Relaxed structures from a DFT study of octafluorocyclobutane adsorbed on bare C54-TiSi2(001)

They can include metastable forms and reference structures, such as a clean host or a free molecule. Learned potentials proposed many of the starting structures, and made any amorphous part.

A slab (4 C, 8 F, 64 Si and 32 Ti atoms), relaxed in optB88-vdW with the first 48 atoms held:
108
Lattice="12.6778 0 0 -1.7814 12.6219 0 0 0 27.2808" pbc="T T F"
Si 5.014 0.257 5.052
Ti 2.265 0.789 5.052
Si 12.195 1.321 5.052
Si 9.545 1.835 5.052
Ti 6.797 2.366 5.052
Si 4.05 2.899 5.052
Si 1.398 3.412 5.052
Ti 11.329 3.945 5.052
Si 8.581 4.476 5.052
Si 5.93 4.99 5.052
Ti 3.183 5.522 5.052
Si 0.434 6.054 5.052
Si 10.462 6.568 5.052
Ti 7.714 7.1 5.052
Si 4.966 7.632 5.052
Si 2.316 8.146 5.052
Ti -0.433 8.677 5.052
Si 9.498 9.21 5.052
Si 6.847 9.723 5.052
Ti 4.099 10.256 5.052
Si 1.351 10.787 5.052
Si -1.299 11.3 5.052
Ti 8.631 11.833 5.052
Si 5.883 12.365 5.052
Ti 0 0 7.201
Si 9.93 0.532 7.201
Si 7.279 1.046 7.201
Ti 4.532 1.578 7.201
Si 1.783 2.11 7.201
Si 11.811 2.623 7.201
Ti 9.063 3.156 7.201
Si 6.315 3.688 7.201
Si 3.665 4.201 7.201
Ti 0.916 4.733 7.201
Si 10.847 5.265 7.201
Si 8.196 5.779 7.201
Ti 5.448 6.311 7.201
Si 2.701 6.843 7.201
Si 0.049 7.357 7.201
Ti 9.98 7.889 7.201
Si 7.231 8.421 7.201
Si 4.581 8.934 7.201
Ti 1.834 9.466 7.201
Si -0.914 9.999 7.201
Si 9.113 10.512 7.201
Ti 6.364 11.045 7.201
Si 3.617 11.576 7.201
Si 0.966 12.089 7.201
Ti 6.338 -0.001 9.332
Ti 2.723 3.158 9.328
Ti 11.785 6.31 9.335
Ti 8.173 9.469 9.334
Si 3.584 0.59 9.383
Si 0.908 1.072 9.354
Ti 10.87 1.577 9.447
Si 8.15 2.081 9.351
Si 5.476 2.571 9.398
Si -0.034 3.747 9.375
Si 9.97 4.233 9.356
Ti 7.257 4.732 9.442
Si 4.541 5.225 9.364
Si 1.868 5.721 9.378
Si 9.032 6.902 9.383
Si 6.353 7.385 9.355
Ti 3.64 7.889 9.442
Si 0.924 8.392 9.355
Si 10.928 8.877 9.383
Si 5.415 10.058 9.377
Si 2.742 10.543 9.358
Ti 0.025 11.045 9.442
Si 9.987 11.543 9.356
Si 7.313 12.032 9.377
Si 11.42 0.029 11.514
Ti 8.702 0.743 11.473
Ti 0.349 2.409 11.468
Si 10.32 3.123 11.515
Si 7.785 3.183 11.5
Ti 5.055 3.89 11.519
Ti 9.437 5.574 11.476
Si 6.745 6.293 11.51
Si 4.199 6.361 11.503
Ti 1.477 7.056 11.474
Ti 5.807 8.726 11.473
Si 3.088 9.428 11.516
Si 0.552 9.496 11.512
Ti 10.525 10.201 11.477
Ti 2.207 11.886 11.478
Si -0.501 12.592 11.516
Si 5.934 1.148 11.602
Si 3.125 1.985 11.584
Si 2.256 4.342 11.575
Si -0.441 5.124 11.593
Si 11.381 7.466 11.61
Si 8.581 8.315 11.61
Si 7.726 10.66 11.589
Si 5.003 11.424 11.585
F 5.307 3.839 13.967
F 4.415 1.463 14.949
F 3.574 4.892 14.873
C 4.457 3.898 15.042
F 2.46 2.445 15.285
C 3.784 2.535 15.475
F 6.48 3.572 16.346
C 5.191 3.966 16.436
C 4.252 2.81 16.961
F 5.107 5.139 17.08
F 4.862 1.79 17.583
F 3.246 3.289 17.725

The free adsorbate (4 C and 8 F atoms), relaxed in optB88-vdW:
12
pbc="F F F"
F -2.022 0.883 -0.444
C -0.933 0.547 0.266
F -1.056 0.984 1.539
C 0.459 0.948 -0.364
F 0.356 1.221 -1.683
F 1.129 1.93 0.26
C 0.979 -0.522 -0.105
F 1.765 -0.593 0.992
F 1.577 -1.128 -1.142
C -0.504 -0.972 0.203
F -1.065 -1.612 -0.847
F -0.684 -1.684 1.326

A slab (4 C, 8 F, 64 Si and 32 Ti atoms), relaxed in rev-vdW-DF2 with the first 48 atoms held:
108
Lattice="12.6175 0 0 -1.7729 12.5619 0 0 0 27.1512" pbc="T T F"
Si 4.99 0.255 5.028
Ti 2.255 0.785 5.028
Si 12.138 1.314 5.028
Si 9.5 1.826 5.028
Ti 6.765 2.355 5.028
Si 4.03 2.885 5.028
Si 1.392 3.396 5.028
Ti 11.275 3.926 5.028
Si 8.541 4.455 5.028
Si 5.902 4.967 5.028
Ti 3.168 5.496 5.028
Si 0.432 6.026 5.028
Si 10.412 6.536 5.028
Ti 7.678 7.066 5.028
Si 4.942 7.595 5.028
Si 2.305 8.107 5.028
Ti -0.43 8.636 5.028
Si 9.453 9.166 5.028
Si 6.814 9.677 5.028
Ti 4.08 10.207 5.028
Si 1.344 10.736 5.028
Si -1.293 11.247 5.028
Ti 8.59 11.777 5.028
Si 5.855 12.306 5.028
Ti 0 0 7.167
Si 9.883 0.53 7.167
Si 7.244 1.041 7.167
Ti 4.51 1.571 7.167
Si 1.775 2.1 7.167
Si 11.755 2.611 7.167
Ti 9.02 3.141 7.167
Si 6.285 3.67 7.167
Si 3.647 4.181 7.167
Ti 0.912 4.71 7.167
Si 10.795 5.24 7.167
Si 8.157 5.751 7.167
Ti 5.422 6.281 7.167
Si 2.688 6.811 7.167
Si 0.049 7.322 7.167
Ti 9.932 7.852 7.167
Si 7.197 8.381 7.167
Si 4.559 8.892 7.167
Ti 1.825 9.421 7.167
Si -0.91 9.951 7.167
Si 9.069 10.462 7.167
Ti 6.334 10.992 7.167
Si 3.6 11.521 7.167
Si 0.961 12.032 7.167
Si 3.607 0.501 9.327
Si 0.947 0.986 9.337
Ti 10.826 1.584 9.323
Si 5.409 2.643 9.29
Si 0.003 3.659 9.316
Si 9.942 4.189 9.296
Ti 7.214 4.716 9.289
Si 4.484 5.27 9.327
Si 1.82 5.774 9.31
Si 9.01 6.792 9.277
Ti 3.61 7.841 9.283
Si 0.881 8.43 9.346
Si 10.846 8.908 9.325
Si 5.412 9.914 9.336
Ti 0.031 10.989 9.298
Si 9.914 11.516 9.327
Si 7.234 12.051 9.33
Si 8.094 2.123 9.351
Ti 2.703 3.139 9.379
Ti -0.884 6.284 9.368
Si 6.344 7.314 9.375
Ti 8.114 9.436 9.427
Si 2.788 10.428 9.373
Ti 4.553 12.551 9.422
Si 11.306 0.206 11.38
Si 5.86 1.558 11.387
Si 3.236 1.674 11.445
Ti 0.501 2.314 11.426
Si 10.302 3.002 11.401
Si 2.192 4.62 11.444
Ti 9.501 5.49 11.436
Ti 1.316 7.101 11.449
Si 11.236 7.733 11.439
Si 8.632 7.894 11.364
Si 3.187 9.072 11.45
Ti 8.597 0.804 11.545
Si 7.703 3.466 11.486
Ti 4.928 3.961 11.452
Si -0.372 4.809 11.457
Si 6.754 5.928 11.49
Si 4.091 6.536 11.454
Si 0.473 9.784 11.523
Ti 10.34 10.201 11.53
Ti 2.328 11.763 11.532
Si -0.425 12.219 11.516
Si 7.685 10.899 11.59
Si 5.07 11.136 11.564
Ti 5.87 8.623 11.678
F 3.876 11.597 12.916
F 8.75 10.344 12.972
F 6.152 8.596 13.457
C 8.65 0.98 13.695
F 10.71 2.059 14.51
C 9.498 1.493 14.62
C 7.686 0.643 14.836
F 6.46 1.264 14.773
F 5.677 11.879 15.045
C 8.689 1.286 15.858
F 8.242 2.409 16.498
F 9.188 0.455 16.815

A slab (4 C, 8 F, 64 Si and 32 Ti atoms), relaxed in vdW-DF2 with the first 48 atoms held:
108
Lattice="12.8861 0 0 -1.8106 12.8293 0 0 0 27.729" pbc="T T F"
Si 5.096 0.261 5.135
Ti 2.303 0.802 5.135
Si 12.396 1.342 5.135
Si 9.702 1.865 5.135
Ti 6.909 2.405 5.135
Si 4.116 2.946 5.135
Si 1.421 3.468 5.135
Ti 11.515 4.009 5.135
Si 8.722 4.55 5.135
Si 6.028 5.072 5.135
Ti 3.235 5.613 5.135
Si 0.442 6.154 5.135
Si 10.634 6.676 5.135
Ti 7.841 7.217 5.135
Si 5.048 7.757 5.135
Si 2.354 8.28 5.135
Ti -0.44 8.82 5.135
Si 9.654 9.361 5.135
Si 6.959 9.883 5.135
Ti 4.166 10.424 5.135
Si 1.373 10.964 5.135
Si -1.321 11.486 5.135
Ti 8.773 12.027 5.135
Si 5.979 12.568 5.135
Ti 0 0 7.319
Si 10.093 0.541 7.319
Si 7.399 1.063 7.319
Ti 4.606 1.604 7.319
Si 1.813 2.144 7.319
Si 12.005 2.666 7.319
Ti 9.212 3.207 7.319
Si 6.419 3.749 7.319
Si 3.725 4.27 7.319
Ti 0.931 4.811 7.319
Si 11.025 5.352 7.319
Si 8.331 5.873 7.319
Ti 5.538 6.415 7.319
Si 2.745 6.956 7.319
Si 0.05 7.478 7.319
Ti 10.144 8.019 7.319
Si 7.35 8.559 7.319
Si 4.656 9.081 7.319
Ti 1.864 9.622 7.319
Si -0.929 10.163 7.319
Si 9.262 10.685 7.319
Ti 6.469 11.226 7.319
Si 3.677 11.766 7.319
Si 0.982 12.288 7.319
Si 0.976 1.015 9.497
Ti 11.027 1.642 9.51
Si 8.262 2.165 9.532
Si 5.522 2.659 9.47
Si -0.007 3.825 9.497
Si 10.12 4.295 9.475
Ti 7.394 4.784 9.505
Si 4.634 5.35 9.479
Si 1.878 5.85 9.476
Si 9.131 6.966 9.524
Ti 3.703 8.017 9.518
Si 1.039 8.561 9.469
Si 10.998 9.163 9.454
Si 5.535 10.137 9.485
Si 10.11 11.81 9.489
Si 7.351 12.265 9.492
Si 3.657 0.456 9.568
Ti 2.767 3.183 9.554
Ti 11.948 6.465 9.581
Si 6.537 7.488 9.592
Ti 8.335 9.6 9.627
Si 2.765 10.703 9.621
Ti -0.02 11.217 9.605
Ti 4.641 12.819 9.571
Si -0.466 8.705 11.434
Ti 0.476 2.463 11.549
Si 11.376 0.185 11.551
Si 5.953 1.58 11.609
Si 10.649 3.169 11.604
Ti 4.974 3.983 11.623
Si 2.228 4.701 11.649
Si 4.519 6.564 11.567
Ti 1.609 7.223 11.611
Si 9.883 8.027 11.64
Si 5.209 11.261 11.626
Ti 8.715 0.732 11.711
Si 3.32 1.682 11.68
Si -0.308 5.017 11.695
Ti 9.515 5.487 11.661
Si 3.148 9.443 11.708
Si 7.8 3.328 11.751
Ti 5.966 8.818 11.788
Ti 10.529 10.533 11.751
Si 7.785 11.008 11.808
Si -0.82 12.781 11.794
Ti 2.453 12.029 12.02
Si 6.998 5.548 12.146
Si 0.162 10.792 12.583
F 8.853 10.602 13.211
F 6.447 8.578 13.54
F 2.868 12.216 13.787
C 8.822 0.853 13.897
C 9.733 1.173 14.844
F 11.046 1.533 14.752
C 7.794 0.642 15.018
F 6.684 1.489 14.975
F 5.493 12.185 15.148
C 8.891 1.047 16.074
F 8.642 2.211 16.789
F 9.238 0.081 17

A slab (4 C, 8 F, 64 Si and 32 Ti atoms), relaxed in optB88-vdW with the first 48 atoms held:
108
Lattice="12.6778 0 0 -1.7814 12.6219 0 0 0 27.2808" pbc="T T F"
Si 5.014 0.257 5.052
Ti 2.265 0.789 5.052
Si 12.195 1.321 5.052
Si 9.545 1.835 5.052
Ti 6.797 2.366 5.052
Si 4.05 2.899 5.052
Si 1.398 3.412 5.052
Ti 11.329 3.945 5.052
Si 8.581 4.476 5.052
Si 5.93 4.99 5.052
Ti 3.183 5.522 5.052
Si 0.434 6.054 5.052
Si 10.462 6.568 5.052
Ti 7.714 7.1 5.052
Si 4.966 7.632 5.052
Si 2.316 8.146 5.052
Ti -0.433 8.677 5.052
Si 9.498 9.21 5.052
Si 6.847 9.723 5.052
Ti 4.099 10.256 5.052
Si 1.351 10.787 5.052
Si -1.299 11.3 5.052
Ti 8.631 11.833 5.052
Si 5.883 12.365 5.052
Ti 0 0 7.201
Si 9.93 0.532 7.201
Si 7.279 1.046 7.201
Ti 4.532 1.578 7.201
Si 1.783 2.11 7.201
Si 11.811 2.623 7.201
Ti 9.063 3.156 7.201
Si 6.315 3.688 7.201
Si 3.665 4.201 7.201
Ti 0.916 4.733 7.201
Si 10.847 5.265 7.201
Si 8.196 5.779 7.201
Ti 5.448 6.311 7.201
Si 2.701 6.843 7.201
Si 0.049 7.357 7.201
Ti 9.98 7.889 7.201
Si 7.231 8.421 7.201
Si 4.581 8.934 7.201
Ti 1.834 9.466 7.201
Si -0.914 9.999 7.201
Si 9.113 10.512 7.201
Ti 6.364 11.045 7.201
Si 3.617 11.576 7.201
Si 0.966 12.089 7.201
Si 5.429 2.656 9.332
Si 9.985 4.212 9.332
Ti 7.247 4.74 9.322
Si 1.821 5.807 9.347
Si 9.047 6.832 9.314
Ti 3.627 7.878 9.311
Ti 0.034 11.042 9.333
Si 3.632 0.496 9.365
Si 0.954 0.981 9.372
Ti 10.877 1.592 9.371
Si 8.13 2.14 9.39
Ti 2.715 3.154 9.434
Si 0.009 3.676 9.355
Si 4.503 5.31 9.372
Ti -0.891 6.313 9.42
Si 6.374 7.345 9.427
Si 0.883 8.481 9.391
Si 10.896 8.952 9.363
Si 5.43 9.955 9.373
Si 2.817 10.457 9.443
Si 9.963 11.569 9.362
Si 7.264 12.108 9.364
Ti 8.148 9.483 9.475
Ti 4.577 12.613 9.47
Si 11.372 0.191 11.415
Si 5.874 1.584 11.439
Si 10.334 3.038 11.443
Si 8.688 7.928 11.412
Si 3.256 1.65 11.496
Ti 0.514 2.313 11.45
Si 7.732 3.488 11.534
Ti 4.94 3.99 11.486
Si 2.2 4.68 11.492
Si -0.365 4.795 11.511
Ti 9.545 5.52 11.468
Si 6.795 5.93 11.547
Si 4.1 6.596 11.521
Ti 1.299 7.137 11.483
Si 11.28 7.793 11.484
Si 3.219 9.018 11.546
Ti 8.635 0.808 11.574
Si 0.462 9.882 11.598
Ti 10.384 10.252 11.57
Si 7.737 10.966 11.644
Si 5.14 11.181 11.611
Ti 2.343 11.817 11.569
Si -0.43 12.259 11.58
Ti 5.898 8.662 11.73
F 3.909 11.61 12.927
F 8.775 10.403 13.023
F 6.238 8.637 13.503
C 8.704 0.964 13.727
F 10.747 2.064 14.553
C 9.545 1.471 14.658
F 6.513 1.171 14.825
C 7.754 0.575 14.863
F 5.765 11.858 15.032
C 8.752 1.209 15.895
F 8.286 2.301 16.576
F 9.279 0.358 16.823

A slab (64 Si and 32 Ti atoms), relaxed in vdW-DF2 with the first 48 atoms held:
96
Lattice="12.8861 0 0 -1.8106 12.8293 0 0 0 27.729" pbc="T T F"
Si 5.096 0.261 5.135
Ti 2.303 0.802 5.135
Si 12.396 1.342 5.135
Si 9.702 1.865 5.135
Ti 6.909 2.405 5.135
Si 4.116 2.946 5.135
Si 1.421 3.468 5.135
Ti 11.515 4.009 5.135
Si 8.722 4.55 5.135
Si 6.028 5.072 5.135
Ti 3.235 5.613 5.135
Si 0.442 6.154 5.135
Si 10.634 6.676 5.135
Ti 7.841 7.217 5.135
Si 5.048 7.757 5.135
Si 2.354 8.28 5.135
Ti -0.44 8.82 5.135
Si 9.654 9.361 5.135
Si 6.959 9.883 5.135
Ti 4.166 10.424 5.135
Si 1.373 10.964 5.135
Si -1.321 11.486 5.135
Ti 8.773 12.027 5.135
Si 5.979 12.568 5.135
Ti 0 0 7.319
Si 10.093 0.541 7.319
Si 7.399 1.063 7.319
Ti 4.606 1.604 7.319
Si 1.813 2.144 7.319
Si 12.005 2.666 7.319
Ti 9.212 3.207 7.319
Si 6.419 3.749 7.319
Si 3.725 4.27 7.319
Ti 0.931 4.811 7.319
Si 11.025 5.352 7.319
Si 8.331 5.873 7.319
Ti 5.538 6.415 7.319
Si 2.745 6.956 7.319
Si 0.05 7.478 7.319
Ti 10.144 8.019 7.319
Si 7.35 8.559 7.319
Si 4.656 9.081 7.319
Ti 1.864 9.622 7.319
Si -0.929 10.163 7.319
Si 9.262 10.685 7.319
Ti 6.469 11.226 7.319
Si 3.677 11.766 7.319
Si 0.982 12.288 7.319
Si 8.353 2.097 9.435
Si 1.006 8.509 9.435
Si 3.793 0.507 9.478
Si 0.819 1.114 9.462
Si 5.446 2.698 9.504
Si -0.084 3.815 9.518
Si 10.171 4.229 9.527
Ti 7.393 4.799 9.522
Si 4.634 5.399 9.545
Si 1.93 5.778 9.473
Si 9.331 6.922 9.477
Si 6.358 7.528 9.462
Si 10.986 9.112 9.503
Si 5.454 10.23 9.518
Si 2.824 10.643 9.526
Ti 0.045 11.213 9.521
Si 10.172 11.813 9.546
Si 7.466 12.194 9.473
Ti 6.456 0.026 9.577
Ti 11.023 1.613 9.587
Ti 2.775 3.167 9.582
Ti -0.892 6.439 9.576
Ti 3.676 8.027 9.586
Ti 8.313 9.581 9.582
Si 2.159 0.498 11.376
Si 7.697 6.913 11.375
Si 7.173 2.797 11.462
Si -0.161 9.22 11.467
Ti 8.829 0.732 11.565
Ti 0.41 2.462 11.624
Ti 4.907 3.987 11.636
Ti 9.912 5.681 11.633
Ti 1.483 7.145 11.563
Ti 5.951 8.88 11.625
Ti 10.451 10.396 11.634
Ti 2.562 12.091 11.634
Si 11.832 0.174 11.72
Si 9.857 3.104 11.744
Si 2.192 4.67 11.697
Si 4.493 6.594 11.719
Si 2.516 9.514 11.743
Si 7.739 11.091 11.695
Si -0.279 4.962 11.772
Si 5.264 11.378 11.773
Si 6.358 0.684 12.523
Si 2.903 2.558 12.526
Si -0.988 7.105 12.515
Si 8.442 8.974 12.526
